Relaxed structures from a DFT study of these cases:
- a full inhibitor layer of chlorotrimethylsilane (bound by SiMe3Cl + H* → SiC3H9* + HCl) on methylated amorphous SiO2 (a model of SiOCH), with 2.8 Si-CH3 and 1.4 OH per nm²
- an inhibitor layer of chlorotrimethylsilane (bound by SiMe3Cl + H* → SiC3H9* + HCl) on methylated amorphous SiO2 (a model of SiOCH), with 2.8 Si-CH3 and 1.4 OH per nm²

They can include metastable forms and reference structures, such as a clean host or a free molecule. Learned potentials proposed many of the starting structures, and made any amorphous part.

A slab (C4H20O56Si29), relaxed in r2SCAN+rVV10 with the first 34 atoms held:
109
Lattice="12.0481 0 0 -0.1842 12.0409 0 0 0 27.5" pbc="T T F"
H 6.495 8.504 6
H 1.397 2.37 6.221
H 5.891 4.253 6.189
H 11.44 11.547 6.235
O 0.269 11.591 6.618
O 0.771 2.226 6.933
O 8.161 3.645 7.092
H 10.633 4.226 7.212
Si 6.606 3.958 7.436
Si 6.571 8.685 7.449
Si 0.771 0.764 7.654
O 7.192 10.182 7.743
H 2.94 4.14 7.884
Si 9.444 3.98 8.027
O 5.941 2.668 8.148
O 7.549 7.546 8.092
O 5.076 8.57 8.086
O 2.237 0.405 8.21
O 6.488 5.182 8.481
O 9.145 0.083 8.704
O 11.695 0.874 8.784
O 9.067 5.368 8.81
O 3.884 10.753 8.875
O 9.703 2.679 8.951
Si 7.654 6.183 8.968
Si 7.948 10.878 9
Si 3.326 0.06 9.347
Si 10.2 1.178 9.301
Si 4.285 9.267 9.312
O 8.806 9.659 9.647
O 2.968 8.441 9.835
O 6.863 11.426 10.101
O 5.329 9.28 10.562
O 2.308 11.819 10.685
Si 3.015 4.298 9.332
O 3.01 5.892 9.471
O 4.473 1.164 9.663
Si 5.368 2.514 9.67
O 4.384 3.745 9.99
O 1.802 3.596 10.152
O 7.305 6.465 10.516
Si 2.849 7.024 10.582
O 6.538 2.627 10.81
O 10.325 1.085 10.903
Si 9.202 9.48 11.211
O 1.408 6.794 11.294
O 11.727 3.257 11.547
O 10.682 10.027 11.471
O 4.135 7.033 11.583
Si 1.298 3.316 11.668
O 9.018 7.968 11.72
Si 7.093 11.466 11.715
Si 10.469 2.327 11.932
O 9.043 3.151 11.877
Si 4.967 8.403 11.919
Si 7.578 2.411 12.04
Si 7.672 7.092 11.952
Si 2.007 0.296 12.131
O 7.933 0.846 12.064
O 8.18 10.354 12.097
O 1.966 1.929 12.217
O 0.318 11.83 12.332
O 6.408 7.968 12.517
O 1.688 4.575 12.644
O 5.864 11.262 12.744
Si 1.159 6.122 12.757
Si 11.439 10.598 12.774
O 3.971 9.25 12.866
O 7.998 5.963 13.034
O 0.281 9.348 13.272
O 2.736 11.623 13.265
O 10.768 1.8 13.417
O 11.7 6.128 13.36
O 7.071 2.758 13.541
H 9.213 3.893 13.737
O 1.935 7.171 13.745
O 10.418 11.228 13.885
Si 3.353 10.283 13.957
Si 1.135 8.478 14.344
Si 5.965 11.245 14.411
Si 10.316 0.685 14.502
O 9.168 4.279 14.622
Si 8.5 5.772 14.575
H 7.054 9.109 14.704
H 8.274 10.374 14.727
O 8.778 1.015 14.836
O 6.228 0.725 14.929
Si 7.379 1.866 14.912
Si 11.299 6.484 14.939
O 2.254 9.511 14.88
O 4.529 10.714 14.949
O 9.708 6.81 14.952
C 7.268 10.122 15.05
H 6.23 5.462 15.435
O 0.056 7.861 15.378
C 7.1 6.051 15.729
H 6.816 7.105 15.701
H 11.427 4.172 15.775
O 11.143 0.858 15.882
H 11.989 0.417 15.972
H 0.876 5.075 16.076
C 11.834 5.138 16.071
H 7.236 10.126 16.142
C 7.238 2.769 16.499
H 6.323 3.358 16.546
H 8.091 3.41 16.7
H 7.357 5.806 16.76
H 11.515 5.349 17.095
H 7.181 2.01 17.284
